Relaxed surfaces of Pt3In2P2 (R-3m)

Miller indices refer to the conventional cell with roughly a = 5.6 Å, c = 13.5 Å. A slab's termination, or an adsorbate's site, needn't be the most stable one. Unless it was free, the lattice is the bulk crystal's, which may come from another functional.

A (0001) slab (12 In, 12 P and 18 Pt atoms), relaxed in r2SCAN+rVV10:
42
Lattice="5.7093 0 0 0 9.8888 0 0 0 27.8258" pbc="T T F"
In 0 9.706 7.076
P 2.855 8.161 7.587
P 0 3.516 7.677
Pt 0 1.672 9.19
Pt 1.45 4.106 9.415
Pt 4.26 4.106 9.415
Pt 2.855 6.614 9.379
Pt 1.461 9.05 9.422
Pt 4.249 9.05 9.422
In 2.855 1.648 9.566
In 0 6.57 9.579
P 0 0.071 11.003
P 2.855 4.997 11.123
In 0 3.289 11.605
In 2.855 8.18 11.668
P 2.855 1.626 12.211
P 0 6.6 12.247
In 0 0 13.913
Pt 2.855 0 13.913
Pt 1.423 2.472 13.878
Pt 4.286 2.472 13.878
Pt 0 4.944 13.913
In 2.855 4.944 13.913
Pt 1.423 7.417 13.948
Pt 4.286 7.417 13.948
P 0 3.289 15.579
P 2.855 8.263 15.615
In 2.855 1.709 16.158
In 0 6.6 16.221
P 2.855 4.892 16.703
P 0 9.818 16.823
In 0 3.319 18.247
In 2.855 8.24 18.26
Pt 1.461 0.839 18.404
Pt 4.249 0.839 18.404
Pt 2.855 3.275 18.447
Pt 1.45 5.783 18.411
Pt 4.26 5.783 18.411
Pt 0 8.217 18.635
P 0 6.372 20.148
P 2.855 1.728 20.239
In 0 0.182 20.75

A (0001) slab (6 In, 6 P and 9 Pt atoms), relaxed in r2SCAN+rVV10 with the first 7 atoms held:
21
Lattice="5.7093 0 0 -2.8547 4.9444 0 0 0 27.2854" pbc="T T F"
In 0 3.296 11.665
P 2.855 1.648 12.206
In 0 0 13.913
Pt 2.855 0 13.913
Pt -1.427 2.472 13.913
Pt 1.427 2.472 13.913
P 0 3.296 15.62
In 0 0 6.987
P 0 3.296 7.55
Pt 0 1.676 9.373
Pt -1.403 4.106 9.373
Pt 1.403 4.106 9.373
In 2.855 1.648 9.57
P 0 0 11.021
In 2.855 1.648 16.2
P 0 0 16.652
In 0 3.296 18.293
Pt 1.408 0.813 18.421
Pt 4.301 0.813 18.421
Pt 2.855 3.318 18.421
P 2.855 1.648 20.036

A (01-15) slab (10 In, 10 P and 15 Pt atoms), relaxed in r2SCAN+rVV10 with the first 11 atoms held:
35
Lattice="5.7093 0 0 2.8547 9.387 0 0 0 26.0991" pbc="T T F"
P 2.855 7.646 11.826
In 2.855 3.935 11.906
Pt 5.709 3.935 11.906
P 2.855 0.224 11.985
Pt 1.427 1.765 13.089
Pt 4.282 1.765 13.089
In 5.709 6.458 13.089
P 5.709 3.306 14.194
In 2.855 8.981 14.273
Pt 5.709 8.981 14.273
P 2.855 5.27 14.353
P 2.857 8.894 7.155
In 5.71 3.146 7.321
Pt 2.856 3.172 7.346
In 2.854 5.599 8.212
Pt 1.43 0.873 8.447
Pt 4.28 0.871 8.445
Pt 2.855 8.026 9.35
P 2.856 2.44 9.459
P 5.71 4.572 9.622
In 5.71 8.267 9.705
In 5.709 1.337 10.724
Pt 4.278 6.087 10.748
Pt 7.142 6.086 10.749
Pt 4.304 6.84 15.388
Pt 7.114 6.84 15.388
In 2.855 2.201 15.454
In 5.709 4.631 16.474
P 5.709 8.414 16.626
Pt 2.854 4.938 16.851
In 2.854 7.718 17.609
Pt 1.393 2.581 17.717
Pt 4.315 2.584 17.719
P 5.708 0.938 18.358
P 2.852 3.877 18.89

A (01-12) slab (8 In, 8 P and 12 Pt atoms), relaxed in r2SCAN+rVV10 with the first 10 atoms held:
28
Lattice="5.5743 0 0 0 5.7093 0 0 0 28.6406" pbc="T T F"
P 0.812 2.855 12.806
Pt 4.522 1.427 13.151
Pt 4.522 4.282 13.151
P 2.658 0 13.496
In 0.41 0 15.145
Pt 0.41 2.855 15.145
In 3.197 2.855 15.145
P 3.736 0 16.793
Pt 1.872 1.427 17.138
Pt 1.872 4.282 17.138
In 5.562 0 7.188
In 2.985 2.855 7.167
Pt 0.085 2.855 7.25
P 3.397 0 8.78
Pt 1.577 1.429 9.213
Pt 1.577 4.281 9.213
P 5.316 2.855 9.514
In 0.279 0 11.182
Pt 3.073 0 11.155
In 3.039 2.855 11.174
P 5.527 2.855 17.471
In 0.112 0 18.751
Pt 2.86 0 19.31
In 2.557 2.855 19.59
Pt 4.704 1.49 20.794
Pt 4.704 4.22 20.794
P 3.184 0 21.597
P 0.763 2.855 21.587

A (11-20) slab (16 In, 16 P and 24 Pt atoms), relaxed in r2SCAN+rVV10 with the first 24 atoms held:
56
Lattice="9.5758 0 0 3.404 9.2845 0 0 0 25.7586" pbc="T T F"
In 0 0 11.452
P 5.863 1.361 11.452
In 3.245 2.321 11.452
Pt 8.033 2.321 11.452
P 10.203 3.281 11.452
In 6.49 4.642 11.452
P 2.777 6.004 11.452
Pt 4.947 6.963 11.452
In 9.735 6.963 11.452
P 7.117 7.923 11.452
Pt 2.394 0 12.879
Pt 7.182 0 12.879
Pt 4.096 4.642 12.879
Pt 8.884 4.642 12.879
In 4.788 0 14.307
P 1.075 1.361 14.307
Pt 3.245 2.321 14.307
In 8.033 2.321 14.307
P 5.415 3.281 14.307
In 1.702 4.642 14.307
P 7.565 6.004 14.307
In 4.947 6.963 14.307
Pt 9.735 6.963 14.307
P 11.905 7.923 14.307
Pt 5.933 1.594 7.437
Pt 10.132 3.048 7.437
P 8.923 5.069 7.682
P 10.546 8.858 7.682
P 1.542 1.046 7.909
P 4.948 3.596 7.909
In 4.947 6.963 8.509
Pt 9.735 6.963 8.627
Pt 3.245 2.321 8.712
In 8.033 2.321 8.746
In 1.881 4.852 8.896
In 8.012 9.075 8.896
Pt 4.291 4.679 9.893
Pt 5.603 9.248 9.893
Pt 8.874 4.661 10.023
Pt 10.596 9.265 10.023
Pt 4.086 4.661 15.736
Pt 5.808 9.265 15.736
Pt 9.079 4.679 15.866
Pt 10.391 9.248 15.866
In 6.669 4.852 16.862
In 12.8 9.075 16.862
In 3.245 2.321 17.012
Pt 8.033 2.321 17.046
Pt 4.947 6.963 17.131
In 9.735 6.963 17.25
P 6.33 1.046 17.849
P 9.736 3.596 17.849
P 4.136 5.069 18.077
P 5.758 8.858 18.077
Pt 1.145 1.594 18.321
Pt 5.344 3.048 18.321
